Relaxed structures from a DFT study of the aqueous equilibrium C4H4O4 ⇌ C4H3O4⁻ + H⁺; ligand, in any protonation state: maleate

They can include metastable forms and fragments. Learned potentials proposed many of the starting structures.

A dissolved species (4 C, 4 H and 4 O atoms, singlet), relaxed in B3LYP-D4 in a continuum of water:
12
pbc="F F F"
O -2.962 0.108 0.994
C -1.764 -0.076 0.818
O -1.067 -0.789 1.682
C -1.11 0.519 -0.391
C 0.16 0.487 -0.841
C 1.335 -0.181 -0.237
O 2.432 -0.005 -0.955
O 1.335 -0.832 0.807
H -1.829 1.075 -0.996
H 0.378 1.016 -1.771
H -0.095 -0.865 1.423
H 3.19 -0.456 -0.533

A dissolved species (4 C, 4 H and 4 O atoms, singlet), relaxed in B3LYP-D4 in a continuum of water:
12
pbc="F F F"
O 0.744 1.002 -1.405
C -0.414 0.64 -1.21
O -1.333 0.981 -2.1
C -0.871 -0.156 -0.044
C -0.142 -0.623 0.988
C 1.316 -0.519 1.324
O 2.146 0.13 0.533
O 1.723 -1.05 2.351
H -1.94 -0.386 -0.035
H -0.682 -1.193 1.748
H -2.224 0.658 -1.875
H 1.677 0.517 -0.274

A dissolved species (4 C, 4 H and 4 O atoms, singlet), relaxed in B3LYP-D4 in a continuum of water:
12
pbc="F F F"
O -0.411 1.007 2.228
C -0.886 0.754 1.138
O -1.533 1.637 0.384
C -0.884 -0.627 0.557
C 0.016 -1.108 -0.31
C 1.129 -0.285 -0.839
O 1.351 0.872 -0.522
O 1.883 -0.958 -1.713
H -1.682 -1.275 0.934
H -0.044 -2.143 -0.649
H 2.606 -0.385 -2.034
H -1.545 2.51 0.826

A dissolved species (4 C, 4 H and 4 O atoms, singlet), relaxed in B3LYP-D4 in a continuum of water:
12
pbc="F F F"
O 1.398 0.628 0.589
C 0.475 0.4 1.526
O 0.599 0.774 2.682
C -0.71 -0.351 1.053
C -0.979 -0.69 -0.216
C -0.133 -0.424 -1.422
O -0.308 0.791 -1.929
O 0.584 -1.271 -1.917
H -1.406 -0.633 1.845
H -1.889 -1.26 -0.435
H 0.231 0.899 -2.738
H 2.14 1.138 0.965

A dissolved species (4 C, 4 H and 4 O atoms, singlet), relaxed in B3LYP-D4 in a continuum of water:
12
pbc="F F F"
O -0.49 1.04 2.342
C -0.938 0.733 1.255
O -1.689 1.595 0.572
C -0.763 -0.642 0.684
C 0.168 -1.01 -0.206
C 1.143 -0.052 -0.776
O 1.205 1.131 -0.485
O 1.965 -0.629 -1.656
H -1.455 -1.387 1.093
H 0.238 -2.049 -0.532
H 2.593 0.033 -2.005
H -1.977 1.236 -0.287

A dissolved species with 12 outer waters (4 C, 28 H and 16 O atoms, singlet), relaxed in B3LYP-D4 in a continuum of water:
48
pbc="F F F"
O -1.686 -0.86 3.595
C -2.375 -1.235 2.65
O -3.099 -0.456 1.89
C -2.491 -2.7 2.34
C -1.639 -3.38 1.559
C -0.529 -2.711 0.841
O -0.476 -1.478 0.721
O 0.369 -3.516 0.341
H -3.298 -3.225 2.862
H -1.729 -4.462 1.447
H 1.12 -2.993 -0.166
H -2.862 0.55 1.987
O -1.009 0.002 -3.607
H -1.521 -0.234 -2.802
H -1.086 0.984 -3.647
O 1.469 -0.263 -2.597
H 2.102 -0.218 -3.33
H 0.566 -0.214 -3.021
O 1.291 0.511 1.537
H 1.379 1.099 0.758
H 0.684 -0.199 1.236
O -0.27 1.573 3.569
H 0.362 1.286 2.866
H -0.757 0.747 3.769
O -2.224 -0.383 -1.144
H -3.154 -0.511 -0.903
H -1.704 -0.823 -0.439
O 4.406 1.393 -0.512
H 4.778 1.246 -1.395
H 3.462 1.624 -0.671
O 1.64 1.855 -0.913
H 1.604 2.689 -1.405
H 1.56 1.132 -1.591
O 3.65 -0.873 0.94
H 2.854 -0.426 1.308
H 4.069 -0.156 0.412
O -1.303 2.161 -0.628
H -1.654 1.262 -0.837
H -0.336 2.033 -0.554
O -2.432 2.021 1.929
H -1.651 2.027 2.537
H -2.042 2.154 1.032
O -1.259 2.785 -3.364
H -1.277 2.708 -2.381
H -0.442 3.269 -3.561
O 2.239 -2.327 -0.898
H 2.794 -1.831 -0.24
H 1.907 -1.635 -1.519

A dissolved species with 12 outer waters (4 C, 28 H and 16 O atoms, singlet), relaxed in B3LYP-D4 in a continuum of water:
48
pbc="F F F"
O -1.319 -0.139 2.732
C -2.042 -0.7 1.907
O -2.909 -0.096 1.143
C -2.045 -2.194 1.774
C -1.381 -2.88 0.835
C -0.558 -2.2 -0.195
O -0.289 -1.001 -0.14
O -0.134 -2.989 -1.158
H -2.632 -2.721 2.534
H -1.431 -3.97 0.802
H 0.445 -2.464 -1.826
H -2.842 0.936 1.159
O 1.436 2.051 0.882
H 0.68 1.922 0.263
H 1.493 1.21 1.39
O 3.562 -1.381 -1.23
H 3.466 -0.4 -1.166
H 3.236 -1.734 -0.368
O -0.69 2.633 2.796
H 0.1 2.632 2.217
H -0.897 1.68 2.897
O 1.858 -3.05 -5.201
H 1.685 -2.585 -4.349
H 1.141 -3.697 -5.276
O 1.406 -1.727 -2.806
H 2.244 -1.649 -2.268
H 1.124 -0.791 -2.945
O 2.542 -2.438 1.118
H 3.225 -2.815 1.693
H 2.153 -1.695 1.638
O -4.982 3.903 1.118
H -5.461 3.747 1.948
H -4.846 4.863 1.093
O 1.471 -0.282 2.459
H 0.513 -0.354 2.655
H 1.894 -0.107 3.314
O 3.104 1.357 -1.313
H 2.398 1.299 -1.993
H 2.622 1.639 -0.503
O -2.677 2.444 0.937
H -2.033 2.726 1.634
H -3.491 2.999 1.032
O 0.873 0.993 -3.034
H 0.715 1.43 -3.884
H 0.189 1.339 -2.416
O -0.703 1.597 -0.862
H -0.735 0.652 -0.607
H -1.479 2.008 -0.428

A dissolved species with 12 outer waters (4 C, 28 H and 16 O atoms, singlet), relaxed in B3LYP-D4 in a continuum of water:
48
pbc="F F F"
O 1.417 -1.052 3.131
C 0.331 -1.573 2.889
O -0.822 -0.96 2.964
C 0.239 -3.037 2.58
C 0.438 -3.588 1.374
C 0.695 -2.77 0.166
O 0.564 -1.54 0.166
O 1.053 -3.458 -0.887
H 0.041 -3.676 3.448
H 0.421 -4.672 1.249
H 1.236 -2.853 -1.718
H -0.742 0.062 3.218
O 1.799 0.933 -0.174
H 1.411 0.043 -0.045
H 1.948 1.272 0.739
O -0.384 2.018 -1.475
H -0.924 1.191 -1.439
H 0.426 1.764 -0.969
O -1.591 -0.456 -1.273
H -2.236 -0.463 -0.53
H -0.794 -0.868 -0.88
O -1.808 3.844 -0.051
H -2.472 4.219 -0.648
H -1.285 3.21 -0.609
O -0.734 -0.881 -3.931
H -1.217 -0.763 -3.087
H -0.261 -0.023 -4.055
O -3.003 -0.454 1.106
H -2.332 -0.831 1.709
H -3.809 -0.969 1.261
O -2.81 2.241 1.948
H -2.976 1.352 1.568
H -2.5 2.805 1.198
O 1.53 -2.104 -2.976
H 2.094 -1.311 -2.81
H 0.689 -1.733 -3.35
O 0.759 1.48 -3.97
H 0.323 1.802 -3.147
H 1.601 1.104 -3.636
O 2.92 0.268 -2.583
H 3.88 0.347 -2.687
H 2.714 0.589 -1.674
O 1.858 1.613 2.51
H 2.611 2.017 2.968
H 1.815 0.683 2.832
O -0.75 1.498 3.509
H 0.106 1.812 3.145
H -1.47 1.869 2.926

A dissolved species with 12 outer waters (4 C, 28 H and 16 O atoms, singlet), relaxed in B3LYP-D4 in a continuum of water:
48
pbc="F F F"
O -1.397 -1.942 0.408
C -2.302 -1.094 0.436
O -3.077 -0.944 -0.599
C -2.578 -0.244 1.626
C -1.766 0.024 2.665
C -0.351 -0.371 2.938
O 0.225 -1.328 2.239
O 0.265 0.205 3.83
H -3.562 0.229 1.629
H -2.152 0.693 3.438
H -3.698 -0.098 -0.588
H -0.391 -1.692 1.517
O -2.225 2.645 -1.124
H -2.31 3.595 -1.297
H -1.802 2.257 -1.941
O -1.878 -1.19 -3.235
H -2.372 -1.197 -2.394
H -1.034 -1.623 -3.002
O 2.967 -1.45 1.22
H 3.178 -0.705 0.608
H 2.033 -1.326 1.474
O 2.638 -3.399 -0.721
H 2.492 -4.258 -0.296
H 2.801 -2.767 0.023
O -0.988 1.456 -3.205
H -1.386 0.558 -3.296
H -0.108 1.259 -2.819
O 0.069 1.65 0.279
H -0.727 2.11 -0.056
H 0.43 1.183 -0.51
O -4.424 1.175 -0.689
H -3.683 1.815 -0.883
H -4.997 1.186 -1.471
O 2.503 2.445 1.331
H 1.578 2.262 1.041
H 2.649 1.865 2.114
O 0.393 -2.214 -1.772
H 1.176 -2.718 -1.439
H -0.238 -2.202 -1.025
O 3.559 0.689 -0.44
H 4.471 0.875 -0.711
H 3.287 1.428 0.168
O 1.248 0.397 -1.912
H 0.991 -0.556 -1.862
H 2.148 0.465 -1.521
O 3.013 0.595 3.389
H 3.247 -0.14 2.791
H 2.087 0.395 3.647

A dissolved species with 12 outer waters (4 C, 28 H and 16 O atoms, singlet), relaxed in B3LYP-D4 in a continuum of water:
48
pbc="F F F"
O -2.441 -3.306 -0.047
C -2.81 -2.224 -0.534
O -3.19 -2.176 -1.776
C -2.861 -0.963 0.253
C -2.234 -0.674 1.409
C -1.286 -1.472 2.242
O -1.127 -2.758 2.045
O -0.653 -0.901 3.132
H -3.474 -0.173 -0.185
H -2.387 0.327 1.816
H -3.336 -1.22 -2.165
H -1.682 -3.09 1.261
O 0.649 2.334 -3.525
H 1.071 1.816 -4.227
H 1.396 2.659 -2.96
O -0.987 0.878 -1.886
H -0.514 0.025 -1.71
H -0.408 1.37 -2.521
O -3.382 0.139 -2.776
H -2.48 0.495 -2.523
H -3.382 0.074 -3.744
O 2.195 -0.966 3.045
H 2.357 -0.005 3.184
H 1.231 -1.064 3.175
O -0.169 2.395 0.312
H 0.791 2.185 0.268
H -0.565 1.848 -0.404
O 2.567 1.757 0.375
H 2.651 1.909 1.343
H 2.61 0.777 0.275
O -0.165 -4.131 -1.536
H -0.358 -4.439 -2.435
H -1.036 -4.084 -1.095
O 2.536 -1.011 0.359
H 2.427 -1.088 1.345
H 3.351 -1.489 0.143
O 2.388 1.824 3.147
H 2.774 2.385 3.837
H 1.402 1.956 3.197
O -0.317 1.917 3.013
H -0.503 0.961 3.122
H -0.379 2.067 2.038
O 0.426 -1.387 -1.39
H 0.223 -2.344 -1.467
H 1.159 -1.313 -0.739
O 2.686 3.241 -1.928
H 2.679 2.765 -1.063
H 2.554 4.174 -1.703

A dissolved species with 12 outer waters (4 C, 28 H and 16 O atoms, singlet), relaxed in B3LYP-D4 in a continuum of water:
48
pbc="F F F"
O -1.228 0.822 2.429
C -1.943 0.298 1.563
O -2.644 1.057 0.768
C -2.07 -1.174 1.383
C -1.373 -2.156 1.985
C -0.245 -2.12 2.966
O 0.123 -0.989 3.523
O 0.332 -3.17 3.241
H -2.83 -1.483 0.663
H -1.624 -3.182 1.703
H -3.163 0.587 -0.019
H -0.414 -0.197 3.161
O 3.13 -3.041 3.209
H 2.172 -3.159 3.389
H 3.538 -2.926 4.081
O 0.807 1.583 -1.259
H 0.139 2.215 -0.896
H 1.69 2.023 -1.183
O 4.528 1.083 0.89
H 4.927 1.582 1.618
H 3.888 0.464 1.32
O 3.291 2.683 -0.953
H 3.833 2.642 -1.755
H 3.762 2.113 -0.293
O -1.25 3.242 -0.48
H -1.764 2.62 0.067
H -1.704 3.217 -1.356
O -2.132 -1.108 -2.792
H -1.562 -1.741 -2.29
H -1.519 -0.401 -3.102
O -3.875 0.044 -1.167
H -3.22 -0.389 -1.796
H -4.288 0.764 -1.67
O -0.483 -2.826 -1.4
H -0.956 -3.25 -0.669
H 0.153 -2.198 -0.969
O -0.509 1.007 -3.536
H 0.039 0.998 -4.336
H 0.103 1.209 -2.778
O 1.272 -1.006 -0.466
H 1.759 -0.954 0.385
H 1.049 -0.074 -0.697
O -2.381 2.969 -3.009
H -3.245 2.534 -2.936
H -1.763 2.259 -3.306
O 2.691 -0.663 1.914
H 2.003 -0.3 2.495
H 2.956 -1.507 2.359

A dissolved species (4 C, 3 H and 4 O atoms, charge -1, singlet), relaxed in B3LYP-D4 in a continuum of water:
11
pbc="F F F"
O -1.849 0.758 2.027
C -0.87 0.417 1.357
O 0.293 0.204 1.917
C -1.029 0.245 -0.121
C -0.139 -0.117 -1.066
C 1.321 -0.475 -0.952
O 1.911 -0.782 -2.008
O 1.888 -0.45 0.198
H -2.05 0.458 -0.448
H -0.509 -0.17 -2.093
H 1.034 -0.088 1.19

A dissolved species (4 C, 3 H and 4 O atoms, charge -1, singlet), relaxed in B3LYP-D4 in a continuum of water:
11
pbc="F F F"
O -0.38 1.509 0.773
C -0.875 0.901 -0.166
O -1.94 1.374 -0.835
C -0.411 -0.39 -0.7
C 0.637 -1.064 -0.193
C 1.515 -0.663 0.971
O 2.548 0 0.695
O 1.173 -1.084 2.106
H -0.969 -0.792 -1.548
H 0.91 -2.02 -0.655
H -2.21 2.229 -0.449

A dissolved species (4 C, 3 H and 4 O atoms, charge -1, singlet), relaxed in B3LYP-D4 in a continuum of water:
11
pbc="F F F"
O 0.953 -0.149 2.487
C 0.596 0.057 1.332
O 1 1.136 0.65
C -0.3 -0.851 0.599
C -0.734 -0.699 -0.667
C -0.425 0.409 -1.649
O -1.219 1.384 -1.667
O 0.561 0.227 -2.408
H -0.616 -1.719 1.181
H -1.403 -1.47 -1.069
H 1.589 1.673 1.212

A dissolved species with 12 outer waters (4 C, 27 H and 16 O atoms, charge -1, singlet), relaxed in B3LYP-D4 in a continuum of water:
47
pbc="F F F"
O -1.476 1.041 2.143
C -0.887 0.888 1.064
O 0.388 1.135 0.958
C -1.667 0.418 -0.117
C -1.276 0.165 -1.381
C 0.079 0.277 -2.018
O 0.157 -0.017 -3.232
O 1.083 0.655 -1.32
H -2.721 0.261 0.124
H -2.046 -0.178 -2.076
H 0.753 0.939 -0.037
O -4.201 1.145 2.554
H -3.24 1.025 2.372
H -4.414 0.472 3.219
O 2.747 -3.29 -2.067
H 3.051 -2.371 -1.883
H 2.55 -3.286 -3.034
O -0.258 2.176 4.37
H 0.588 2.474 3.969
H -0.705 1.727 3.617
O 2.616 -0.347 -4.45
H 3.197 -0.405 -3.666
H 1.737 -0.146 -4.047
O -4.316 3.768 3.586
H -4.273 2.844 3.256
H -3.483 3.899 4.091
O -0.666 -2.663 -3.763
H -0.526 -1.697 -3.676
H -0.468 -3 -2.86
O 1.959 -3.052 -4.743
H 1.006 -2.996 -4.502
H 2.244 -2.108 -4.76
O 3.485 -0.623 -1.744
H 2.668 -0.109 -1.538
H 4.165 -0.298 -1.135
O 1.976 2.702 2.742
H 2.014 3.606 2.395
H 1.476 2.197 2.067
O 0.191 -3.498 -1.214
H 1.154 -3.45 -1.473
H 0.01 -4.442 -1.089
O -1.936 4.224 5.009
H -2.082 4.167 5.965
H -1.3 3.491 4.803
O -0.062 -2.312 1.293
H 0.043 -2.732 0.408
H 0.663 -2.675 1.822

A dissolved species with 12 outer waters (4 C, 27 H and 16 O atoms, charge -1, singlet), relaxed in B3LYP-D4 in a continuum of water:
47
pbc="F F F"
O -4.009 0.103 2.325
C -3.3 0.288 1.332
O -2.332 1.17 1.364
C -3.556 -0.496 0.089
C -2.891 -0.531 -1.082
C -1.662 0.209 -1.528
O -1.209 -0.088 -2.657
O -1.138 1.092 -0.767
H -4.428 -1.148 0.189
H -3.277 -1.21 -1.846
H -1.786 1.191 0.45
O -0.266 1.348 3.328
H 0.291 0.564 3.086
H -1.06 1.262 2.766
O 0.958 3.426 2.048
H 0.499 2.712 2.565
H 0.304 4.136 1.96
O 1.45 0.061 -3.329
H 0.497 0.171 -3.102
H 1.884 0.911 -3.095
O 2.661 2.477 -2.564
H 3.617 2.368 -2.444
H 2.277 2.4 -1.655
O 1.287 -0.791 2.6
H 0.793 -1.242 1.872
H 2.058 -0.389 2.142
O 1.433 1.962 -0.203
H 0.562 1.588 -0.469
H 1.238 2.571 0.554
O 3.269 0.372 1.003
H 3.911 0.99 1.385
H 2.617 0.935 0.507
O -0.044 -1.937 0.474
H -0.347 -2.848 0.598
H 0.581 -1.976 -0.295
O -6.126 -1.706 2.465
H -6.881 -1.28 2.034
H -5.389 -1.061 2.37
O 4.13 -1.891 -0.265
H 4.874 -1.686 -0.85
H 3.908 -1.036 0.181
O 1.724 -2.054 -1.607
H 1.715 -1.255 -2.191
H 2.616 -2.061 -1.184
O -0.668 -2.857 -3.028
H 0.186 -2.838 -2.557
H -0.972 -1.928 -2.969

A dissolved species with 12 outer waters (4 C, 27 H and 16 O atoms, charge -1, singlet), relaxed in B3LYP-D4 in a continuum of water:
47
pbc="F F F"
O -3.285 -0.133 0.878
C -2.479 -0.622 0.077
O -1.781 -1.682 0.402
C -2.314 0.002 -1.266
C -1.339 -0.155 -2.182
C -0.109 -1.016 -2.133
O 0.818 -0.719 -2.923
O -0.059 -1.995 -1.315
H -3.099 0.73 -1.484
H -1.401 0.459 -3.084
H -1.061 -1.91 -0.341
O 3.376 -1.272 -2.019
H 3.194 -2.003 -1.39
H 2.493 -1.121 -2.433
O 2.758 -1.115 1.812
H 2.945 -0.383 1.187
H 1.849 -0.942 2.137
O -3.573 2.688 0.673
H -3.601 1.71 0.715
H -2.68 2.909 1.018
O 2.225 -3.024 -0.108
H 2.413 -2.38 0.62
H 1.41 -2.682 -0.541
O 0.06 -0.804 2.479
H -0.497 -1.341 1.888
H -0.584 -0.19 2.91
O 1.487 -5.371 1.131
H 1.776 -4.545 0.672
H 2.113 -6.049 0.835
O 1.818 1.933 -2.666
H 1.395 1.072 -2.862
H 2.32 1.749 -1.851
O 3.22 0.799 -0.281
H 4.061 1.269 -0.18
H 3.384 0.062 -0.932
O -1.957 0.905 3.281
H -2.55 0.509 2.614
H -1.64 1.729 2.848
O 0.541 1.211 0.493
H 1.484 1.181 0.235
H 0.433 0.486 1.143
O -1.012 3.031 1.719
H -0.332 2.492 1.235
H -0.564 3.834 2.023
O -3.706 3.385 -1.986
H -4.285 4.16 -2.024
H -3.664 3.15 -1.026

A dissolved species with 12 outer waters (4 C, 27 H and 16 O atoms, charge -1, singlet), relaxed in B3LYP-D4 in a continuum of water:
47
pbc="F F F"
O 0.518 0.278 -0.548
C -0.471 -0.035 -1.214
O -1.435 0.818 -1.507
C -0.701 -1.392 -1.748
C -0.029 -2.47 -1.316
C 1.035 -2.485 -0.249
O 2.228 -2.595 -0.648
O 0.663 -2.45 0.952
H -1.483 -1.492 -2.504
H -0.256 -3.449 -1.752
H -1.289 1.73 -1.057
O -1.815 -1.506 1.812
H -0.986 -1.845 1.403
H -2.406 -1.227 1.075
O -1.236 3.111 -0.359
H -0.322 3.326 -0.117
H -1.723 3.023 0.503
O 1.027 -0.69 -4.63
H 1.473 -0.459 -5.458
H 1.763 -0.858 -3.989
O 4.358 -1.456 0.643
H 3.607 -1.892 0.168
H 4.53 -0.647 0.138
O 1.256 1.337 1.966
H 1.73 0.511 2.238
H 0.96 1.137 1.056
O 2.405 -1.075 2.62
H 3.214 -1.12 2.063
H 1.767 -1.628 2.108
O 3.069 -1.123 -2.834
H 3.152 -0.253 -2.385
H 2.739 -1.72 -2.123
O -1.197 0.831 3.115
H -1.432 -0.022 2.667
H -0.294 1.04 2.771
O 2.964 1.32 -1.46
H 2.106 1.05 -1.073
H 3.557 1.415 -0.7
O -4.963 1.36 1.396
H -4.183 1.933 1.6
H -5.549 1.911 0.856
O -2.64 2.722 1.929
H -2.701 3.484 2.525
H -2.11 2.027 2.424
O -3.643 -0.559 -0.088
H -4.161 0.109 0.423
H -3.096 -0.029 -0.693

A dissolved species with 12 outer waters (4 C, 27 H and 16 O atoms, charge -1, singlet), relaxed in B3LYP-D4 in a continuum of water:
47
pbc="F F F"
O -0.347 -0.268 -0.888
C -1.124 -0.261 -1.851
O -1.981 0.711 -2.059
C -1.17 -1.358 -2.834
C -0.234 -2.322 -2.867
C 0.992 -2.408 -1.991
O 2.007 -1.771 -2.384
O 0.946 -3.16 -0.981
H -1.995 -1.353 -3.549
H -0.316 -3.12 -3.614
H -1.908 1.427 -1.319
O -1.298 -1.303 1.489
H -1.37 -2.266 1.281
H -0.993 -0.919 0.639
O -0.115 1.763 3.798
H -0.277 1.627 4.744
H 0.376 0.958 3.502
O 2.493 -2.632 1.307
H 1.928 -2.824 0.524
H 1.998 -1.964 1.825
O 3.723 -0.798 -0.455
H 3.195 -1.165 -1.204
H 3.5 -1.42 0.273
O 1.084 -0.457 2.619
H 1.381 0.097 1.858
H 0.22 -0.825 2.312
O 0.724 3.457 -0.166
H 1.245 2.642 0.036
H 0.895 4.059 0.574
O 1.762 0.978 0.328
H 1.008 0.573 -0.151
H 2.549 0.462 0.019
O -1.263 -3.859 0.456
H -0.967 -4.584 1.026
H -0.485 -3.654 -0.123
O -2.308 1.257 2.161
H -2.15 0.306 1.989
H -1.584 1.503 2.784
O 1.782 0.893 -3.177
H 1.603 1.336 -2.335
H 1.823 -0.061 -2.939
O -1.844 2.504 -0.213
H -2 2.059 0.664
H -0.923 2.871 -0.171
O -3.699 4.512 -0.661
H -3.034 3.81 -0.467
H -3.849 4.948 0.191

A dissolved species with 12 outer waters (4 C, 27 H and 16 O atoms, charge -1, singlet), relaxed in B3LYP-D4 in a continuum of water:
47
pbc="F F F"
O 0.492 1.117 -1.003
C 0.158 0.654 -2.091
O -0.655 1.287 -2.927
C 0.614 -0.651 -2.61
C 1.439 -1.461 -1.928
C 2.022 -1.199 -0.564
O 3.105 -0.556 -0.503
O 1.413 -1.708 0.415
H 0.242 -0.943 -3.594
H 1.732 -2.42 -2.371
H -1.021 2.161 -2.539
O -0.59 2.186 1.377
H -0.619 1.409 1.991
H -0.153 1.85 0.569
O -2.948 2.342 0.127
H -2.135 2.324 0.708
H -3.646 2.77 0.645
O 1.975 -0.755 2.903
H 1.814 -1.186 2.024
H 2.531 0.019 2.656
O -2.202 -4.31 1.139
H -2.381 -4.424 2.084
H -1.879 -3.378 1.057
O 3.291 -2.482 4.588
H 2.722 -2.565 5.367
H 2.81 -1.856 3.993
O 3.447 1.204 1.59
H 3.387 0.577 0.829
H 4.393 1.269 1.787
O -3.096 -0.346 -0.629
H -3.067 -0.362 -1.612
H -3.097 0.605 -0.382
O -1.305 -1.732 0.877
H -1.867 -1.216 0.245
H -0.38 -1.716 0.54
O -0.711 -0.025 2.996
H 0.247 -0.24 3.087
H -1.017 -0.654 2.3
O -2.925 -0.376 -3.426
H -3.658 0.095 -3.852
H -2.169 0.242 -3.469
O 3.669 1.393 -2.375
H 2.888 1.965 -2.362
H 3.451 0.672 -1.737
O -1.714 3.459 -2.01
H -2.338 3.815 -2.661
H -2.27 3.146 -1.25
